Relaxed structures from a DFT study of one Zn atom on free-standing pristine monolayer GaSe

They can include metastable forms and reference structures, such as a clean host or a free molecule. Learned potentials proposed many of the starting structures, and made any amorphous part.

A slab (Ga32Se32Zn), relaxed in r2SCAN+rVV10:
65
Lattice="15.0029 0 0 -7.5014 12.9929 0 0 0 19" pbc="T T F"
Se 1.869 1.08 5.66
Se 5.622 1.079 5.654
Se 9.37 1.079 5.652
Se 13.124 1.08 5.66
Se -0.005 4.328 5.658
Se 3.745 4.331 5.653
Se 7.496 4.329 5.653
Se 11.248 4.331 5.652
Se -1.88 7.578 5.658
Se 1.87 7.577 5.658
Se 5.619 7.577 5.652
Se 9.374 7.577 5.652
Se -3.756 10.826 5.658
Se -0.005 10.825 5.659
Se 3.746 10.826 5.658
Se 7.497 10.827 5.66
Ga -0.005 2.164 6.819
Ga 3.748 2.165 6.81
Ga 7.496 2.163 6.811
Ga 11.244 2.165 6.809
Ga -1.88 5.412 6.814
Ga 1.87 5.411 6.815
Ga 5.62 5.412 6.811
Ga 9.372 5.412 6.811
Ga -3.756 8.66 6.815
Ga -0.005 8.66 6.817
Ga 3.746 8.66 6.815
Ga 7.497 8.657 6.809
Ga -5.63 11.908 6.819
Ga -1.881 11.908 6.815
Ga 1.871 11.908 6.815
Ga 5.62 11.908 6.819
Ga 3.75 2.166 9.241
Ga 7.497 2.164 9.243
Ga 11.243 2.167 9.239
Ga -1.881 5.411 9.246
Ga 1.871 5.411 9.247
Ga 5.621 5.412 9.243
Ga 9.372 5.412 9.242
Ga -3.756 8.66 9.246
Ga -0.005 8.66 9.248
Ga 3.747 8.661 9.247
Ga 7.497 8.655 9.239
Ga -1.88 11.909 9.247
Ga 1.871 11.909 9.247
Ga -0.004 2.165 9.252
Ga -5.63 11.908 9.252
Ga 5.62 11.908 9.252
Se 1.876 1.084 10.407
Se 5.622 1.083 10.402
Se 9.372 1.083 10.403
Se 13.117 1.085 10.405
Se -0.005 4.33 10.408
Se 3.747 4.329 10.402
Se 7.496 4.33 10.4
Se 11.245 4.329 10.402
Se -1.881 7.577 10.405
Se 1.872 7.577 10.405
Se 5.622 7.577 10.402
Se 9.371 7.576 10.402
Se -3.755 10.825 10.408
Se -0.005 10.826 10.405
Se 3.745 10.825 10.409
Se 7.497 10.819 10.405
Zn 7.488 12.986 13.348

A slab (Ga32Se32Zn), relaxed in r2SCAN+rVV10:
65
Lattice="15.0029 0 0 -7.5014 12.9929 0 0 0 19" pbc="T T F"
Se 1.872 1.084 5.62
Se 5.625 1.083 5.615
Se 9.375 1.083 5.615
Se 13.127 1.084 5.62
Se -0.002 4.33 5.62
Se 3.75 4.332 5.615
Se 7.5 4.332 5.617
Se 11.25 4.332 5.616
Se -1.877 7.58 5.615
Se 1.874 7.58 5.615
Se 5.625 7.579 5.617
Se 9.375 7.579 5.617
Se -3.752 10.828 5.615
Se -0.002 10.828 5.615
Se 3.748 10.827 5.615
Se 7.5 10.827 5.615
Ga -0.002 2.166 6.781
Ga 3.75 2.166 6.774
Ga 7.5 2.166 6.774
Ga 11.249 2.166 6.774
Ga -1.878 5.415 6.774
Ga 1.875 5.415 6.773
Ga 5.624 5.414 6.775
Ga 9.375 5.414 6.775
Ga -3.752 8.662 6.774
Ga -0.002 8.663 6.773
Ga 3.749 8.662 6.774
Ga 7.5 8.662 6.775
Ga -5.628 11.909 6.773
Ga -1.877 11.91 6.773
Ga 1.873 11.91 6.774
Ga 5.624 11.909 6.773
Ga -0.002 2.166 9.213
Ga 3.751 2.167 9.205
Ga 7.5 2.166 9.206
Ga 11.248 2.167 9.205
Ga -1.878 5.416 9.205
Ga 1.875 5.416 9.204
Ga 5.624 5.414 9.207
Ga 9.376 5.414 9.207
Ga -3.752 8.662 9.205
Ga -0.002 8.663 9.205
Ga 3.749 8.662 9.205
Ga 7.5 8.663 9.207
Ga -5.627 11.908 9.204
Ga -1.877 11.911 9.205
Ga 1.874 11.91 9.205
Ga 5.624 11.908 9.204
Se 1.877 1.081 10.366
Se 5.625 1.083 10.364
Se 9.375 1.083 10.364
Se 13.122 1.081 10.366
Se -0.001 4.336 10.366
Se 3.749 4.331 10.365
Se 7.5 4.331 10.365
Se 11.251 4.331 10.366
Se -1.877 7.58 10.364
Se 1.874 7.58 10.363
Se 5.624 7.58 10.364
Se 9.375 7.58 10.364
Se -3.752 10.828 10.364
Se -0.002 10.828 10.363
Se 3.749 10.828 10.364
Se 7.5 10.828 10.365
Zn 0.002 2.165 13.385

A slab (Ga32Se32Zn), relaxed in r2SCAN+rVV10:
65
Lattice="15.0029 0 0 -7.5014 12.9929 0 0 0 19" pbc="T T F"
Se 1.846 1.099 5.666
Se 5.595 1.099 5.666
Se 9.348 1.098 5.658
Se 13.096 1.098 5.658
Se 3.72 4.347 5.664
Se 11.222 4.348 5.659
Se -0.029 4.35 5.658
Se 7.47 4.35 5.658
Se -1.904 7.596 5.658
Se 1.845 7.596 5.664
Se 5.595 7.596 5.664
Se 9.344 7.596 5.658
Se -3.781 10.846 5.666
Se -0.031 10.845 5.664
Se 3.72 10.844 5.664
Se 7.472 10.845 5.664
Ga -0.033 2.184 6.815
Ga 3.72 2.183 6.825
Ga 7.474 2.184 6.815
Ga 11.222 2.182 6.816
Ga -1.905 5.431 6.816
Ga 1.845 5.43 6.821
Ga 5.596 5.43 6.82
Ga 9.346 5.431 6.816
Ga -3.781 8.676 6.815
Ga -0.031 8.679 6.821
Ga 3.72 8.679 6.822
Ga 7.471 8.679 6.821
Ga -5.657 11.927 6.825
Ga -1.905 11.927 6.825
Ga 1.845 11.927 6.821
Ga 5.596 11.927 6.82
Ga -0.035 2.185 9.245
Ga 7.476 2.185 9.245
Ga 11.222 2.182 9.248
Ga -1.906 5.431 9.248
Ga 9.347 5.431 9.248
Ga -3.781 8.674 9.246
Ga 3.721 2.183 9.257
Ga 1.845 5.43 9.252
Ga 5.596 5.43 9.252
Ga -0.031 8.679 9.253
Ga 3.72 8.679 9.253
Ga 7.472 8.679 9.252
Ga -5.657 11.927 9.257
Ga -1.905 11.926 9.257
Ga 1.845 11.927 9.253
Ga 5.596 11.927 9.252
Se 1.839 1.103 10.411
Se 5.602 1.103 10.411
Se 9.347 1.101 10.407
Se 13.096 1.101 10.407
Se -0.032 4.348 10.407
Se 3.72 4.348 10.414
Se 7.473 4.348 10.408
Se 11.222 4.348 10.406
Se -1.907 7.595 10.408
Se 1.845 7.596 10.41
Se 5.596 7.596 10.41
Se 9.348 7.595 10.408
Se -3.781 10.838 10.412
Se -0.03 10.844 10.414
Se 3.72 10.845 10.41
Se 7.471 10.844 10.414
Zn 3.714 0.024 13.342

A slab (Ga32Se32Zn), relaxed in r2SCAN+rVV10:
65
Lattice="15.0029 0 0 -7.5014 12.9929 0 0 0 19" pbc="T T F"
Se 1.897 1.096 7.137
Se 5.631 1.077 7.13
Se 9.369 1.078 7.129
Se 13.104 1.096 7.137
Se 3.748 4.34 7.129
Se 7.499 4.331 7.124
Se 11.251 4.34 7.13
Se -0.002 4.407 7.051
Se -1.875 7.581 7.129
Se 1.873 7.58 7.129
Se 5.618 7.577 7.129
Se 9.383 7.577 7.128
Se -3.686 10.789 7.052
Se 0 10.826 7.129
Se 3.684 10.79 7.053
Se 7.5 10.803 7.139
Ga 3.769 2.178 8.287
Ga 7.5 2.166 8.286
Ga 11.231 2.177 8.286
Ga -0.001 2.267 8.255
Ga -1.866 5.42 8.28
Ga 1.863 5.42 8.281
Ga 5.625 5.414 8.286
Ga 9.373 5.415 8.285
Ga 7.5 8.64 8.288
Ga -3.742 8.668 8.281
Ga -0.001 8.662 8.287
Ga 3.739 8.668 8.281
Ga -5.538 11.86 8.256
Ga -1.876 11.898 8.283
Ga 1.874 11.899 8.283
Ga 5.536 11.86 8.258
Zn 15.001 -0.001 9.493
Ga 3.77 2.178 10.715
Ga 7.5 2.167 10.716
Ga 11.231 2.177 10.714
Ga -0.002 2.262 10.743
Ga -1.867 5.42 10.718
Ga 1.862 5.418 10.719
Ga 5.624 5.414 10.716
Ga 9.374 5.414 10.715
Ga 7.501 8.639 10.716
Ga -3.742 8.669 10.719
Ga -0.001 8.662 10.717
Ga 3.739 8.669 10.719
Ga -5.545 11.863 10.744
Ga -1.878 11.898 10.721
Ga 1.875 11.899 10.722
Ga 5.54 11.862 10.747
Se 1.897 1.097 11.864
Se 5.632 1.077 11.872
Se 9.369 1.078 11.873
Se 13.103 1.096 11.865
Se 3.747 4.34 11.873
Se 7.499 4.332 11.877
Se 11.251 4.34 11.872
Se -0.003 4.404 11.948
Se -1.876 7.58 11.873
Se 1.874 7.579 11.872
Se 5.617 7.577 11.873
Se 9.384 7.576 11.873
Se -3.69 10.791 11.948
Se -0.002 10.826 11.873
Se 3.685 10.79 11.949
Se 7.5 10.801 11.865

A slab (Ga32Se32Zn), relaxed in r2SCAN+rVV10:
65
Lattice="15.0029 0 0 -7.5014 12.9929 0 0 0 19" pbc="T T F"
Se 1.357 0.785 6.629
Se 12.903 1.039 7.214
Se 7.35 10.656 7.214
Se 9.292 1.078 7.349
Se 11.211 4.324 7.297
Se 0.007 4.351 7.291
Se 5.578 7.51 7.349
Se 9.349 7.549 7.297
Se -1.891 7.571 7.271
Se -3.731 10.825 7.291
Se 3.65 10.77 7.285
Se 5.618 1.138 7.39
Se 3.794 4.298 7.39
Se 1.853 7.532 7.354
Se -0.053 10.833 7.354
Se 7.47 4.314 7.462
Ga -0.13 2.07 8.114
Ga -5.775 11.846 8.113
Ga -1.908 5.408 8.431
Ga -3.773 8.638 8.431
Ga 5.536 11.859 8.376
Ga 11.152 2.168 8.472
Ga 1.914 5.359 8.52
Ga 9.38 5.417 8.514
Ga -0.033 8.644 8.468
Ga 3.723 8.631 8.495
Ga 7.452 8.576 8.472
Ga 1.834 11.903 8.495
Ga -1.904 11.972 8.52
Ga 7.478 2.138 8.603
Ga 5.589 5.41 8.603
Ga 4.111 2.375 8.843
Zn 2.106 1.216 8.989
Ga 0.108 2.141 10.689
Ga -5.594 12.017 10.689
Ga 5.615 11.904 10.799
Ga 11.266 2.184 10.89
Ga -1.889 5.422 10.859
Ga 9.393 5.424 10.944
Ga -3.751 8.647 10.859
Ga -0.006 8.66 10.892
Ga 3.763 8.671 10.928
Ga 7.524 8.666 10.89
Ga 1.888 11.918 10.928
Ga 7.539 2.131 11.043
Ga 1.943 5.409 10.955
Ga 5.614 5.465 11.043
Ga -1.847 11.972 10.955
Ga 4.111 2.375 11.243
Se 13.229 1.095 11.892
Se 0.004 4.262 11.917
Se -3.81 10.867 11.917
Se 7.562 10.911 11.892
Se 1.988 1.149 11.994
Se -1.882 7.577 12.045
Se 9.472 1.069 12.129
Se 7.527 4.347 12.127
Se 11.283 4.334 12.076
Se 1.862 7.596 12.067
Se 9.394 7.606 12.076
Se 5.661 7.67 12.129
Se 0.007 10.81 12.067
Se 3.784 10.848 12.054
Se 5.802 0.996 12.371
Se 3.762 4.529 12.371

A slab (Ga32Se32Zn), relaxed in r2SCAN+rVV10:
65
Lattice="15.0029 0 0 -7.5014 12.9929 0 0 0 19" pbc="T T F"
Se 11.304 4.375 7.04
Se 0.017 10.81 7.039
Se 7.652 10.774 7.008
Se 1.926 1.072 7.102
Se 5.661 1.084 7.093
Se 9.397 1.104 7.116
Se 13.182 1.085 7.122
Se 0.048 4.343 7.088
Se 3.798 4.337 7.094
Se 7.546 4.349 7.093
Se -1.82 7.58 7.103
Se 1.918 7.581 7.088
Se 5.689 7.59 7.102
Se 9.44 7.572 7.099
Se -3.684 10.825 7.1
Se 3.804 10.829 7.122
Ga 0.057 2.18 8.248
Ga 11.279 2.228 8.245
Ga -1.834 5.412 8.25
Ga 9.441 5.408 8.248
Ga 0.05 8.677 8.25
Ga 3.795 8.655 8.248
Ga 5.842 11.818 8.235
Ga -1.81 11.907 8.248
Ga 1.863 11.905 8.245
Ga 3.792 2.171 8.255
Ga 7.516 2.19 8.252
Ga 1.92 5.42 8.251
Ga 5.671 5.425 8.255
Ga -3.692 8.661 8.259
Ga 7.578 8.657 8.262
Ga -5.555 11.896 8.262
Ga 4.054 12.851 9.72
Ga 0.039 2.179 10.673
Ga 3.78 2.171 10.686
Ga 7.504 2.197 10.679
Ga 11.259 2.335 10.716
Ga -1.828 5.421 10.689
Ga 1.918 5.421 10.683
Ga 5.665 5.435 10.686
Ga 9.431 5.422 10.685
Ga -3.694 8.662 10.689
Ga 0.045 8.666 10.689
Ga 3.787 8.671 10.673
Ga 7.583 8.668 10.704
Ga -5.563 11.885 10.704
Ga -1.826 11.908 10.685
Ga 1.76 11.869 10.716
Zn 5.973 11.742 10.79
Se 1.906 1.078 11.834
Se 5.654 1.086 11.842
Se 9.384 1.111 11.817
Se 13.148 1.105 11.779
Se 0.049 4.339 11.843
Se 3.793 4.339 11.842
Se 7.541 4.355 11.842
Se -1.819 7.58 11.842
Se 1.921 7.582 11.843
Se 5.674 7.604 11.834
Se 9.442 7.563 11.845
Se -3.675 10.828 11.845
Se 3.771 10.848 11.779
Se 11.297 4.429 11.933
Se -0.034 10.789 11.933
Se 7.721 10.733 11.992
